Relaxed structures from a DFT study of these cases:
- Si on Ga's site with added H near the interface of amorphous SiO2 on amorphous InGaZnO4
- Si on Ga's site near the interface of amorphous SiO2 on amorphous InGaZnO4

They can include metastable forms and reference structures, such as a clean host or a free molecule. Learned potentials proposed many of the starting structures, and made any amorphous part.

A periodic cell (Ga19HIn20O150Si36Zn20, charge +2), relaxed in r2SCAN:
246
Lattice="11 0 0 0 11 0 0 0 26.3236" pbc="T T T"
Si 9.326 10.098 0.124
O 4.725 10.272 0.118
O 7.632 9.974 0.203
O 6.729 1.894 0.43
O 9.779 0.551 0.538
O 1.551 7.462 0.515
Zn 8.852 2.155 0.581
O 4.651 3.743 0.588
Zn 0.443 5.78 0.578
Ga 6.276 0.156 0.726
O 2.134 2.509 0.733
O 2.061 10.404 0.816
In 5.399 5.801 0.9
O 9.536 6.013 0.996
O 6.622 7.484 1.155
O 10.009 9.024 1.168
Zn 3.007 3.877 1.947
In 8.615 7.576 1.865
Ga 0.907 8.733 1.865
In 1.845 1.002 2.174
O 9.085 3.227 2.183
O 1.063 4.741 2.222
O 6.029 10.816 2.502
Zn 4.574 9.404 2.627
O 4.293 5.43 2.67
O 2.69 8.466 2.827
Ga 10.703 3.622 2.894
O 10.969 7.485 3.089
O 0.694 10.257 3.148
O 6.017 2.868 3.2
O 3.47 10.948 3.322
O 0.504 2.057 3.43
Zn 7.858 2.469 3.4
O 3.159 2.559 3.432
Zn 3.656 7.009 3.722
O 8.155 8.559 3.659
Ga 5.537 4.538 3.769
Zn 7.394 10.303 3.826
O 7 5.651 3.916
Zn 0.808 5.922 3.883
In 4.998 1.232 3.977
Ga 2.22 9.842 4.135
O 8.53 0.849 4.228
O 5.115 8.267 4.229
O 10.352 4.528 4.552
In 10.602 0.61 4.662
Zn 6.828 7.443 4.801
In 9.96 8.18 4.767
O 2.407 6.159 4.963
Ga 2.477 2.195 5.11
O 6.18 10.947 5.286
O 1.693 0.547 5.415
O 4.742 4.604 5.439
In 8.39 4.952 5.351
O 7.265 3.197 5.665
O 2.62 9.029 5.706
O 10.433 9.86 5.788
O 4.185 1.871 5.894
O 8.6 6.961 5.859
Zn 5.031 9.381 5.905
O 0.206 7.03 6.124
Ga 3.108 4.936 6.25
In 7.845 1.211 6.344
O 1.797 3.536 6.269
O 10.017 1.828 6.354
Zn 10.78 3.62 6.369
Ga 1.927 7.52 6.502
Ga 5.612 3.524 6.705
O 6.189 7.995 6.876
In 1.94 10.47 7.249
O 9.357 4.81 7.383
O 3.173 6.414 7.42
Ga 9.984 6.649 7.48
Ga 4.456 0.957 7.605
O 6.061 1.866 7.615
O 4.251 10.126 7.566
O 6.414 4.971 7.737
Zn 9.934 9.861 7.65
O 8.032 10.539 7.659
O 3.897 3.875 7.842
Zn 5.21 6.619 7.894
Ga 7.478 8.777 7.918
O 2.706 1.218 8.228
O 1.633 8.582 8.195
O 9.19 8.119 8.301
Zn 10.258 1.63 8.375
Ga 2.288 2.991 8.372
O 8.419 2.314 8.514
O 0.266 10.967 8.471
Ga 7.871 4.123 8.599
O 0.456 3.238 8.71
O 0.38 6.135 8.751
Ga 6.762 1.556 9.38
In 2.306 6.944 9.421
O 4.445 7.558 9.515
Ga 10.747 4.685 9.649
O 5.024 0.686 9.69
Zn 4.738 4.03 9.706
O 6.864 8.877 9.72
In 4.726 9.588 9.706
O 6.55 3.392 9.955
O 8.841 5.03 10.029
Zn 0.896 9.614 9.978
O 3.045 3.022 10.175
H 6.792 7.479 10.311
O 3.593 5.51 10.577
O 2.826 10.084 10.711
O 7.598 0.78 10.823
O 6.662 6.544 10.772
In 3.112 1.103 10.886
In 8.319 9.84 10.89
O 10.304 10.366 10.859
O 1.401 7.973 11.09
O 0.571 4.952 11.284
Si 8.088 5.803 11.316
O 9.784 2.542 11.406
Ga 4.785 6.715 11.391
Zn 2.401 4.229 11.521
In 7.768 2.652 11.838
O 9.049 7.007 11.776
Ga 10.595 0.919 11.855
O 1.291 1.612 11.955
O 4.765 8.494 12.032
O 5.771 2.56 12.432
O 7.617 4.732 12.425
In 0.252 6.848 12.417
Zn 10.705 3.79 12.62
In 2.72 8.976 12.733
O 7.624 9.441 12.802
O 3.647 1.058 12.953
O 4.62 5.692 13.08
O 9.905 0.053 13.407
O 2.486 4.155 13.441
O 2.26 6.863 13.384
Si 5.117 1.486 13.521
Ga 5.785 9.17 13.519
O 5.982 0.109 13.615
Zn 8.562 7.888 13.558
O 10.454 8.401 13.632
O 10.345 5.433 13.669
O 1.374 10.221 13.733
Zn 7.928 0.175 13.885
Si 3.153 5.599 13.904
In 1.954 1.936 13.991
O 8.234 2.129 13.998
In 5.903 4.139 13.969
O 10.895 2.618 14.123
Si 10.845 9.894 14.128
O 6.667 7.729 14.376
O 4.098 9.217 14.486
O 5.009 2.438 14.796
Si 9.505 2.54 14.97
Si 9.825 5.44 15.202
O 8.704 6.64 15.345
O 9.148 4.017 15.536
O 6.458 5.249 15.499
O 3.485 5.603 15.479
Si 7.051 6.708 15.597
O 10.373 10.002 15.685
O 2.122 1.99 15.961
Si 4.082 9.674 16.071
O 9.746 1.528 16.195
O 0.08 5.708 16.151
O 5.407 10.582 16.237
O 7.908 10.773 16.384
O 2.766 10.494 16.488
Si 9.52 10.991 16.642
Si 3.622 5.093 17.029
O 6.695 7.359 17.021
Si 2.483 0.976 17.139
O 4.431 3.717 17.059
O 4.273 8.43 17.063
Si 6.529 0.171 17.22
O 6.328 1.767 17.383
O 2.122 4.941 17.627
Si 0.607 5.511 17.659
Si 5.306 7.477 17.866
O 3.801 1.394 18.003
Si 4.98 2.503 17.95
O 4.496 6.091 17.959
O 1.262 0.896 18.191
O 9.911 10.748 18.172
O 0.588 6.995 18.302
O 10.612 4.535 18.485
O 6.51 10.497 18.688
Si 10.919 0.696 19.042
O 10.081 2.062 19.265
O 5.785 8.058 19.304
O 5.373 3.071 19.421
O 2.624 8.089 19.609
Si 1.175 7.373 19.746
Si 10.353 3.567 19.759
Si 5.901 9.587 19.881
O 4.371 9.949 20.287
O 3.137 4.001 20.407
O 0.277 0.025 20.453
O 0.19 8.392 20.522
O 1.354 6.012 20.586
O 0.671 3.493 20.679
Si 4.716 3.844 20.666
O 9.128 4.114 20.693
O 5.276 5.357 20.866
Si 3.357 8.829 20.858
Si 1.793 4.551 21.089
O 6.745 9.765 21.24
Si 0.632 9.729 21.337
O 2.211 9.603 21.697
O 4.08 7.67 21.751
O 4.959 3.014 22.032
Si 5.034 6.404 22.076
Si 8.833 3.97 22.278
O 6.5 6.957 22.433
O 7.539 3.052 22.542
O 1.953 4.668 22.687
O 10.856 9.829 22.731
O 6.084 0.833 22.846
Si 6.768 10.369 22.764
O 8.922 8.05 22.878
Si 6.112 2.429 22.992
O 10.168 3.416 23.001
O 8.566 5.413 23.044
O 8.347 10.616 23.083
Si 7.874 6.888 23.234
O 4.391 5.563 23.34
Si 9.455 9.498 23.415
O 6.098 9.387 23.844
Si 2.942 5.04 23.891
O 5.776 2.86 24.528
Si 10.576 3.42 24.57
O 2.36 6.324 24.715
O 0.743 2.33 24.818
O 2.982 3.686 24.807
O 7.587 6.926 24.847
O 9.713 9.484 25.004
O 2.823 9.072 25.079
O 2.994 0.909 25.162
O 10.909 4.905 25.185
O 9.135 3.149 25.314
Si 2.247 2.361 25.431
In 8.711 5.252 25.614
In 6.188 8.448 25.623
Si 2.745 7.553 25.695
Si 3.133 10.452 25.909
Si 5.951 3.204 26.093
O 4.303 7.274 26.176
O 6.881 4.543 26.318

A periodic cell (Ga19HIn20O150Si36Zn20, charge +2), relaxed in r2SCAN:
246
Lattice="11 0 0 0 11 0 0 0 26.3236" pbc="T T T"
O 6.885 4.553 0.015
Si 9.327 10.105 0.124
O 4.721 10.285 0.124
O 7.633 9.988 0.198
O 6.726 1.905 0.433
O 9.783 0.562 0.523
O 1.552 7.472 0.523
Zn 8.847 2.162 0.589
O 4.646 3.761 0.586
Zn 0.447 5.79 0.58
Ga 6.274 0.166 0.727
O 2.129 2.522 0.732
O 2.053 10.417 0.817
In 5.405 5.818 0.908
O 9.543 6.022 1.014
O 6.647 7.489 1.159
O 10.007 9.037 1.177
Zn 3.009 3.893 1.941
In 8.633 7.584 1.903
Ga 0.905 8.751 1.872
In 1.837 1.018 2.176
O 9.082 3.219 2.197
O 1.06 4.751 2.224
O 6.032 10.829 2.501
Zn 4.567 9.424 2.628
O 4.296 5.451 2.671
O 2.675 8.484 2.834
Ga 10.697 3.634 2.901
O 10.952 7.504 3.104
O 0.691 10.281 3.15
O 6.021 2.893 3.195
O 3.465 10.964 3.314
Zn 7.861 2.478 3.437
O 3.162 2.577 3.421
O 0.513 2.079 3.456
Zn 3.651 7.029 3.726
O 8.165 8.57 3.699
Ga 5.541 4.562 3.771
Zn 7.376 10.31 3.846
O 6.999 5.684 3.941
Zn 0.804 5.936 3.876
In 4.991 1.256 3.964
Ga 2.217 9.864 4.144
O 8.541 0.839 4.241
O 5.109 8.287 4.22
O 10.334 4.556 4.546
In 10.611 0.607 4.678
Zn 6.815 7.47 4.837
In 9.97 8.191 4.806
O 2.396 6.182 4.961
Ga 2.469 2.231 5.098
O 6.146 10.971 5.276
O 1.718 0.569 5.407
O 4.73 4.629 5.431
In 8.376 4.979 5.375
O 7.265 3.196 5.646
O 2.625 9.037 5.71
O 10.592 9.837 5.822
O 4.187 1.928 5.887
O 8.607 6.991 5.919
Zn 5.01 9.397 5.904
O 0.2 7.018 6.165
In 7.846 1.224 6.348
O 1.791 3.563 6.265
Zn 10.781 3.636 6.343
Ga 3.102 4.963 6.253
O 10.037 1.841 6.353
Ga 1.921 7.534 6.506
Ga 5.585 3.515 6.678
O 6.177 7.998 6.867
In 1.906 10.481 7.239
O 9.357 4.799 7.373
O 3.154 6.427 7.428
Ga 9.964 6.648 7.513
O 8.124 10.47 7.467
Ga 4.42 0.986 7.586
O 6.044 1.863 7.609
O 4.223 10.157 7.553
O 6.426 4.957 7.686
Zn 9.968 9.809 7.662
O 3.891 3.896 7.851
Zn 5.251 6.622 7.94
Ga 7.467 8.792 7.914
O 2.673 1.24 8.207
O 1.61 8.596 8.211
Zn 10.253 1.632 8.364
Ga 2.285 3.013 8.384
O 9.161 8.088 8.419
O 8.39 2.274 8.488
O 0.254 10.967 8.504
Ga 7.86 4.088 8.553
O 0.453 3.238 8.731
O 0.334 6.156 8.82
Ga 6.683 1.603 9.398
In 2.303 6.959 9.424
O 4.426 7.585 9.495
O 6.806 9.158 9.614
O 4.962 0.742 9.694
Zn 4.73 4.09 9.718
Ga 10.744 4.666 9.676
In 4.717 9.618 9.667
O 6.534 3.413 9.956
O 8.825 4.923 10.01
Zn 0.887 9.624 9.994
O 3.037 3.042 10.188
O 3.559 5.552 10.592
O 6.539 6.233 10.7
H 9.175 7.378 10.723
O 2.82 10.089 10.718
O 7.535 0.843 10.837
In 3.112 1.117 10.895
In 8.233 9.935 10.86
O 10.258 10.342 10.878
O 1.391 7.97 11.12
Si 7.918 5.642 11.222
O 0.557 4.943 11.326
Ga 4.869 6.733 11.307
O 9.789 2.506 11.418
Zn 2.411 4.253 11.531
O 8.981 6.933 11.571
Ga 10.608 0.891 11.868
In 7.78 2.633 11.882
O 1.299 1.582 11.985
O 4.793 8.488 12.029
O 5.781 2.577 12.459
O 7.753 4.694 12.511
In 0.399 6.8 12.519
Zn 10.637 3.799 12.624
In 2.769 8.99 12.707
O 7.637 9.43 12.79
O 3.657 1.067 12.97
O 4.655 5.681 13.088
O 9.919 0.04 13.431
O 2.32 6.881 13.443
Si 5.129 1.487 13.537
O 2.497 4.177 13.456
Ga 5.798 9.162 13.504
O 6.002 0.11 13.611
Zn 8.559 7.938 13.637
O 10.422 8.369 13.577
O 10.284 5.477 13.666
O 1.377 10.138 13.736
Zn 7.94 0.164 13.933
Si 3.216 5.599 13.921
In 1.98 2.005 13.997
O 8.255 2.111 14.031
In 5.912 4.142 13.99
O 10.91 2.655 14.132
Si 10.847 9.855 14.117
O 6.703 7.724 14.389
O 4.131 9.217 14.486
O 5.021 2.43 14.82
Si 9.531 2.534 14.988
Si 9.824 5.439 15.224
O 8.718 6.646 15.408
O 6.482 5.242 15.524
O 3.526 5.595 15.499
O 9.163 4.009 15.56
Si 7.06 6.703 15.628
O 10.355 9.935 15.675
O 2.128 2.009 15.971
O 0.11 5.693 16.137
Si 4.101 9.68 16.068
O 9.803 1.495 16.186
O 5.431 10.582 16.243
O 7.927 10.777 16.381
O 2.786 10.51 16.465
Si 9.546 10.963 16.636
O 6.687 7.371 17.036
Si 2.502 0.983 17.135
O 4.46 3.722 17.083
Si 3.642 5.09 17.05
O 4.272 8.44 17.072
Si 6.548 0.171 17.229
O 6.352 1.766 17.397
O 2.136 4.932 17.631
Si 0.625 5.506 17.656
Si 5.3 7.489 17.884
O 3.821 1.392 18.001
Si 5.002 2.499 17.967
O 4.498 6.1 17.983
O 1.287 0.883 18.192
O 9.94 10.729 18.165
O 0.602 6.995 18.287
O 10.621 4.536 18.478
O 6.529 10.494 18.694
Si 10.938 0.69 19.037
O 10.102 2.059 19.246
O 5.786 8.067 19.319
O 5.386 3.058 19.442
O 2.63 8.1 19.601
Si 1.185 7.378 19.735
Si 10.363 3.563 19.752
Si 5.907 9.597 19.893
O 4.375 9.96 20.29
O 3.143 3.995 20.41
O 0.282 0.025 20.453
O 0.196 8.391 20.513
O 1.368 6.012 20.567
O 0.676 3.497 20.678
Si 4.721 3.841 20.678
O 9.131 4.099 20.683
O 5.279 5.356 20.872
Si 3.361 8.835 20.856
Si 1.8 4.555 21.087
Si 0.634 9.727 21.336
O 6.748 9.78 21.251
O 4.08 7.672 21.745
O 2.213 9.603 21.696
O 4.956 3.015 22.047
Si 5.035 6.409 22.077
Si 8.834 3.972 22.27
O 6.5 6.969 22.429
O 7.54 3.055 22.536
O 1.955 4.688 22.684
O 10.857 9.825 22.728
Si 6.773 10.377 22.779
O 6.088 0.84 22.869
O 8.92 8.056 22.876
Si 6.116 2.437 23.004
O 10.166 3.424 23.002
O 8.566 5.42 23.016
O 8.353 10.622 23.094
Si 7.875 6.889 23.227
O 4.393 5.572 23.343
Si 9.458 9.499 23.419
Si 2.943 5.05 23.894
O 6.103 9.389 23.852
O 5.785 2.883 24.535
Si 10.57 3.432 24.573
O 2.366 6.33 24.726
O 0.737 2.343 24.819
O 2.98 3.691 24.802
O 7.588 6.92 24.84
O 9.717 9.479 25.009
O 2.822 9.081 25.084
O 2.988 0.917 25.162
O 10.904 4.92 25.184
O 9.131 3.163 25.321
Si 2.242 2.369 25.431
In 8.711 5.265 25.634
In 6.204 8.453 25.632
Si 2.75 7.564 25.704
Si 3.129 10.463 25.914
Si 5.951 3.218 26.103
O 4.309 7.29 26.186

A periodic cell (Ga19HIn20O150Si36Zn20, charge +2), relaxed in r2SCAN:
246
Lattice="11 0 0 0 11 0 0 0 26.3236" pbc="T T T"
Si 9.326 10.095 0.12
O 4.732 10.283 0.121
O 7.634 9.982 0.212
O 6.735 1.902 0.407
O 9.79 0.556 0.488
O 1.567 7.473 0.517
Zn 8.861 2.156 0.557
O 4.657 3.751 0.576
Zn 0.46 5.795 0.58
Ga 6.279 0.168 0.728
O 2.15 2.518 0.739
O 2.067 10.415 0.817
In 5.416 5.804 0.911
O 9.556 6.024 1.008
O 6.656 7.475 1.155
O 10.018 9.04 1.175
In 8.642 7.584 1.897
Ga 0.921 8.751 1.87
Zn 3.018 3.892 1.957
In 1.854 1.013 2.183
O 9.097 3.234 2.153
O 1.078 4.755 2.216
O 6.037 10.845 2.505
Zn 4.582 9.431 2.639
O 4.308 5.438 2.675
O 2.694 8.486 2.832
Ga 10.712 3.635 2.877
O 10.97 7.501 3.09
O 0.707 10.28 3.15
O 6.034 2.888 3.206
O 3.475 10.972 3.328
O 0.504 2.069 3.417
Zn 7.873 2.466 3.366
O 3.174 2.588 3.455
Zn 3.67 7.029 3.723
O 8.172 8.586 3.677
Ga 5.556 4.558 3.787
Zn 7.39 10.323 3.844
O 7.017 5.676 3.913
Zn 0.817 5.938 3.882
In 5.001 1.26 3.989
Ga 2.226 9.86 4.144
O 8.545 0.866 4.228
O 5.126 8.288 4.218
O 10.361 4.544 4.529
In 10.62 0.632 4.677
Zn 6.834 7.465 4.821
In 9.976 8.201 4.784
O 2.418 6.181 4.956
Ga 2.507 2.237 5.141
In 8.407 4.968 5.344
O 6.162 10.974 5.282
O 1.723 0.592 5.429
O 4.765 4.643 5.457
O 7.261 3.228 5.684
O 2.65 9.049 5.709
O 10.573 9.858 5.785
O 4.216 1.928 5.932
O 8.614 6.976 5.861
Zn 5.017 9.401 5.91
O 0.216 7.029 6.129
In 7.846 1.255 6.339
O 1.815 3.578 6.29
Ga 3.13 4.983 6.261
O 10.031 1.866 6.351
Zn 10.8 3.655 6.355
Ga 1.931 7.547 6.504
Ga 5.61 3.537 6.725
O 6.197 8.012 6.851
In 1.959 10.5 7.254
O 9.374 4.815 7.355
O 3.188 6.455 7.418
Ga 9.988 6.661 7.489
O 8.127 10.534 7.489
Zn 9.982 9.856 7.629
O 4.238 10.177 7.565
Ga 4.471 1.003 7.651
O 6.088 1.893 7.665
O 6.412 4.951 7.804
O 3.911 3.914 7.871
Ga 7.487 8.829 7.881
Zn 5.279 6.656 7.957
O 1.623 8.607 8.192
O 2.706 1.264 8.271
O 9.19 8.137 8.299
Zn 10.27 1.649 8.358
Ga 2.301 3.051 8.393
O 0.282 10.993 8.48
O 8.43 2.315 8.555
Ga 7.893 4.12 8.615
O 0.467 3.251 8.737
O 0.404 6.159 8.759
In 2.342 6.975 9.416
Ga 6.768 1.582 9.458
O 4.45 7.601 9.504
O 6.815 9.149 9.584
O 5 0.745 9.709
Zn 4.787 4.096 9.727
Ga 10.774 4.71 9.653
In 4.739 9.627 9.696
O 8.879 5.098 9.95
Zn 0.854 9.597 9.952
O 6.578 3.389 10.076
O 3.045 3.076 10.208
O 3.619 5.562 10.583
O 2.793 10.078 10.675
In 3.027 1.114 10.78
O 6.581 6.26 10.779
O 10.232 10.326 10.825
O 7.565 0.804 10.938
In 8.244 9.807 10.879
O 1.387 7.974 11.095
Si 8.078 5.909 11.171
O 0.58 4.951 11.306
Ga 4.895 6.741 11.345
O 9.719 2.553 11.47
Zn 2.487 4.301 11.564
O 9.027 7.11 11.695
Ga 10.481 0.894 11.783
O 1.211 1.535 11.935
In 7.691 2.678 11.979
O 4.771 8.513 12.026
O 7.985 4.816 12.446
In 0.212 6.837 12.389
Zn 10.926 3.656 12.609
O 5.723 2.66 12.709
In 2.722 9.001 12.67
O 3.615 0.931 12.832
O 7.601 9.44 12.822
H 8.789 4.965 13.023
O 4.546 5.788 13.14
O 9.896 0.02 13.395
Si 5.012 1.401 13.533
O 2.422 4.302 13.466
O 2.149 7.009 13.492
Zn 8.54 7.891 13.543
Ga 5.774 9.145 13.518
O 5.961 0.094 13.632
O 10.232 5.381 13.639
O 10.443 8.373 13.642
O 1.356 10.232 13.787
Zn 7.914 0.168 13.858
Si 3.071 5.742 13.904
In 1.834 1.468 13.999
O 8.253 2.088 14.064
Si 10.805 9.867 14.137
O 10.928 2.557 14.153
In 5.26 4.04 14.395
O 6.673 7.699 14.385
O 4.086 9.222 14.483
O 4.616 2.16 14.891
Si 9.541 2.5 15.002
Si 9.834 5.41 15.225
O 6.589 5.128 15.334
O 8.716 6.606 15.377
O 3.518 5.614 15.487
O 9.211 3.976 15.591
Si 7.053 6.62 15.553
O 10.35 9.967 15.696
O 1.966 1.858 15.946
O 0.127 5.703 16.115
Si 4.087 9.634 16.075
O 9.774 1.492 16.234
O 5.415 10.528 16.274
O 7.908 10.758 16.42
O 2.779 10.445 16.532
Si 9.518 10.962 16.669
O 4.484 3.759 16.957
O 6.657 7.193 17.001
O 4.276 8.356 17.025
Si 3.596 5.107 17.054
Si 6.528 0.166 17.231
Si 2.445 0.93 17.151
O 6.304 1.77 17.332
O 2.108 4.883 17.623
Si 0.6 5.49 17.645
Si 4.968 2.519 17.899
Si 5.304 7.434 17.864
O 3.761 1.456 17.956
O 4.447 6.072 18.026
O 9.918 10.708 18.196
O 1.287 0.825 18.267
O 0.602 6.974 18.282
O 10.595 4.523 18.46
O 6.511 10.548 18.721
Si 10.91 0.666 19.073
O 10.086 2.048 19.25
O 5.817 8.073 19.262
O 5.346 3.117 19.355
O 2.622 8.079 19.59
Si 10.354 3.554 19.744
Si 1.173 7.366 19.733
Si 5.905 9.591 19.879
O 4.367 9.937 20.26
O 3.142 4.011 20.42
O 0.223 0.02 20.506
O 0.188 8.388 20.5
Si 4.725 3.852 20.646
O 1.348 6.007 20.576
O 0.68 3.488 20.652
O 9.134 4.099 20.681
O 5.294 5.36 20.85
Si 3.354 8.82 20.84
Si 1.788 4.55 21.092
O 6.733 9.749 21.246
Si 0.624 9.71 21.348
O 4.083 7.663 21.725
O 2.21 9.597 21.676
O 4.999 2.993 21.984
Si 5.034 6.398 22.065
Si 8.847 3.963 22.27
O 6.492 6.956 22.436
O 7.567 3.026 22.533
O 1.933 4.673 22.69
O 10.878 9.771 22.759
Si 6.782 10.359 22.769
O 6.099 0.823 22.854
O 8.917 8.033 22.858
Si 6.132 2.422 22.981
O 10.191 3.429 22.991
O 8.56 5.404 23.017
O 8.368 10.602 23.061
Si 7.872 6.874 23.227
O 4.38 5.547 23.311
Si 9.456 9.47 23.416
Si 2.934 5.043 23.888
O 6.122 9.38 23.854
O 5.78 2.878 24.505
Si 10.587 3.437 24.565
O 2.375 6.335 24.712
O 0.747 2.343 24.826
O 2.984 3.69 24.801
O 7.596 6.915 24.84
O 9.686 9.445 25.008
O 2.838 9.079 25.081
O 2.998 0.916 25.161
O 10.918 4.921 25.182
O 9.14 3.167 25.298
Si 2.253 2.367 25.438
In 8.722 5.263 25.635
In 6.212 8.447 25.637
Si 2.763 7.561 25.699
Si 3.141 10.46 25.913
Si 5.955 3.213 26.077
O 4.321 7.277 26.178
O 6.888 4.548 26.309

A periodic cell (Ga19HIn20O150Si36Zn20, charge +2), relaxed in r2SCAN:
246
Lattice="11 0 0 0 11 0 0 0 26.3236" pbc="T T T"
Si 9.326 10.104 0.126
O 4.731 10.289 0.107
O 7.632 9.989 0.196
O 6.737 1.916 0.417
O 9.782 0.561 0.523
O 1.553 7.482 0.516
Zn 8.863 2.167 0.58
O 4.659 3.761 0.598
Zn 0.453 5.796 0.58
Ga 6.28 0.178 0.708
O 2.157 2.518 0.744
O 2.07 10.419 0.812
In 5.407 5.819 0.908
O 9.547 6.03 0.999
O 6.63 7.5 1.164
O 10.008 9.039 1.179
In 8.623 7.582 1.883
Ga 0.915 8.747 1.867
Zn 3.024 3.891 1.96
In 1.862 1.012 2.179
O 9.099 3.257 2.167
O 1.083 4.755 2.216
O 6.037 10.838 2.481
Zn 4.589 9.417 2.617
O 4.314 5.441 2.681
O 2.707 8.478 2.82
Ga 10.718 3.639 2.888
O 10.99 7.499 3.098
O 0.72 10.274 3.142
O 6.04 2.887 3.198
O 3.486 10.963 3.318
O 0.506 2.066 3.405
Zn 7.882 2.482 3.378
O 3.183 2.581 3.458
Zn 3.68 7.028 3.724
O 8.181 8.562 3.677
Ga 5.565 4.556 3.779
Zn 7.403 10.3 3.785
O 7.03 5.665 3.927
Zn 0.838 5.933 3.876
In 5.013 1.252 3.963
Ga 2.241 9.847 4.129
O 8.56 0.841 4.174
O 5.139 8.285 4.21
O 10.371 4.551 4.543
In 10.633 0.617 4.648
Zn 6.844 7.454 4.825
In 9.985 8.174 4.79
O 2.432 6.172 4.96
Ga 2.537 2.224 5.151
O 6.187 10.954 5.244
O 1.733 0.586 5.421
In 8.409 4.963 5.375
O 4.784 4.626 5.454
O 7.295 3.193 5.66
O 2.661 9.035 5.696
O 10.567 9.853 5.768
O 4.26 1.916 5.924
O 8.625 6.97 5.878
Zn 5.036 9.39 5.896
O 0.228 7.017 6.158
In 7.834 1.183 6.252
O 10.011 1.88 6.303
O 1.834 3.565 6.288
Ga 3.152 4.962 6.26
Zn 10.819 3.672 6.352
Ga 1.952 7.528 6.494
Ga 5.65 3.519 6.712
O 6.212 8.005 6.845
In 2.003 10.487 7.237
O 9.38 4.811 7.392
O 3.195 6.427 7.42
Ga 10.005 6.651 7.525
O 4.269 10.176 7.545
O 8.151 10.532 7.482
Ga 4.505 1.005 7.649
O 6.172 1.85 7.636
Zn 10.005 9.833 7.621
O 6.468 4.951 7.748
O 3.949 3.88 7.865
Ga 7.502 8.824 7.876
Zn 5.313 6.636 7.957
O 2.732 1.255 8.234
Zn 10.35 1.627 8.235
O 1.655 8.596 8.181
O 9.202 8.138 8.31
Ga 2.325 3.03 8.405
O 0.316 10.972 8.452
Ga 7.917 4.126 8.649
O 8.567 2.329 8.73
O 0.491 3.256 8.74
O 0.379 6.146 8.822
Ga 6.79 1.548 9.435
In 2.343 6.958 9.404
O 4.457 7.605 9.478
O 6.817 9.166 9.566
O 5.014 0.748 9.682
Zn 4.802 4.078 9.72
Ga 10.774 4.68 9.729
In 4.744 9.625 9.683
Zn 0.897 9.604 9.926
O 6.581 3.369 9.981
O 8.874 4.975 10.091
O 3.07 3.052 10.212
H 9.393 2.283 10.274
O 3.646 5.561 10.536
O 6.589 6.26 10.738
O 2.835 10.093 10.701
O 10.246 10.265 10.803
O 7.58 0.78 10.92
In 3.121 1.119 10.868
In 8.246 9.775 10.881
O 1.393 7.994 11.062
O 9.731 2.409 11.201
Si 7.998 5.749 11.331
Ga 4.918 6.76 11.294
O 0.607 4.946 11.351
Zn 2.53 4.33 11.519
Ga 10.562 0.806 11.777
O 8.964 6.98 11.788
O 1.252 1.444 11.925
In 7.698 2.675 11.923
O 4.778 8.513 12.015
In 0.163 6.901 12.324
O 5.663 2.575 12.42
O 7.678 4.685 12.538
In 2.726 8.964 12.675
O 7.589 9.427 12.816
O 3.611 1 12.963
Zn 0.376 4.012 13.076
O 4.553 5.748 13.09
O 9.877 0.029 13.366
O 2.361 4.33 13.438
O 2.193 6.995 13.415
Si 5.064 1.494 13.535
Zn 8.482 7.834 13.543
Ga 5.747 9.179 13.518
O 5.943 0.12 13.617
O 10.385 8.389 13.614
O 10.397 5.541 13.728
Zn 7.884 0.154 13.83
O 1.317 10.195 13.787
Si 3.1 5.737 13.914
In 1.781 1.357 14.005
O 8.205 2.09 13.969
O 10.854 2.495 14.012
In 5.796 4.186 13.959
Si 10.755 9.859 14.13
O 6.603 7.735 14.402
O 4.054 9.245 14.479
O 5.001 2.445 14.81
Si 9.484 2.524 14.906
Si 9.794 5.48 15.221
O 8.644 6.642 15.354
O 9.177 4.01 15.461
O 6.408 5.245 15.513
O 3.421 5.697 15.497
Si 6.99 6.707 15.613
O 10.288 9.992 15.678
O 2.064 1.938 15.882
O 9.726 1.527 16.146
Si 4.047 9.681 16.069
O 0.01 5.742 16.214
O 5.357 10.606 16.247
O 7.857 10.8 16.409
O 2.723 10.496 16.488
Si 9.464 0.009 16.64
O 4.375 3.761 17.026
Si 3.57 5.14 17.029
O 6.654 7.355 17.044
Si 2.442 0.991 17.122
O 4.239 8.441 17.062
Si 6.476 0.205 17.229
O 6.282 1.802 17.372
O 2.077 4.956 17.639
Si 0.567 5.534 17.703
Si 4.934 2.551 17.92
Si 5.266 7.494 17.883
O 3.753 1.441 17.968
O 4.444 6.115 17.985
O 1.224 0.938 18.175
O 9.885 10.774 18.163
O 0.563 7.016 18.346
O 10.579 4.551 18.522
O 6.456 10.542 18.701
Si 10.893 0.715 19.04
O 10.051 2.074 19.284
O 5.746 8.093 19.313
O 5.33 3.116 19.39
O 2.603 8.104 19.647
Si 10.328 3.575 19.788
Si 1.156 7.386 19.789
Si 5.867 9.62 19.894
O 4.34 9.979 20.315
O 0.274 0.029 20.436
O 3.112 4.009 20.423
O 1.333 6.019 20.618
O 0.17 8.401 20.566
O 0.65 3.496 20.7
Si 4.696 3.871 20.658
O 9.104 4.124 20.719
O 5.245 5.388 20.859
Si 3.338 8.851 20.892
Si 1.772 4.554 21.113
O 6.725 9.79 21.244
Si 0.615 9.753 21.354
O 2.19 9.625 21.728
O 4.072 7.697 21.779
O 4.969 3.032 22.012
Si 5.022 6.422 22.082
Si 8.825 3.98 22.305
O 6.497 6.96 22.431
O 7.539 3.054 22.57
O 1.94 4.668 22.709
O 10.826 9.881 22.736
Si 6.743 10.382 22.775
O 6.059 0.846 22.86
O 8.912 8.066 22.873
Si 6.099 2.443 22.996
O 10.17 3.432 23.013
O 8.56 5.426 23.066
O 8.319 10.627 23.108
Si 7.867 6.904 23.24
O 4.385 5.57 23.34
Si 9.436 9.514 23.423
O 6.072 9.39 23.843
Si 2.938 5.052 23.902
O 5.753 2.882 24.527
Si 10.584 3.44 24.581
O 2.362 6.341 24.719
O 0.748 2.349 24.834
O 2.988 3.703 24.822
O 7.584 6.95 24.852
O 9.709 9.478 25.01
O 2.828 9.086 25.075
O 2.997 0.924 25.156
O 10.917 4.928 25.188
O 9.141 3.173 25.322
Si 2.255 2.375 25.442
In 8.715 5.275 25.619
In 6.186 8.465 25.631
Si 2.75 7.571 25.698
Si 3.137 10.467 25.904
Si 5.951 3.225 26.09
O 4.306 7.29 26.184
O 6.881 4.566 26.305
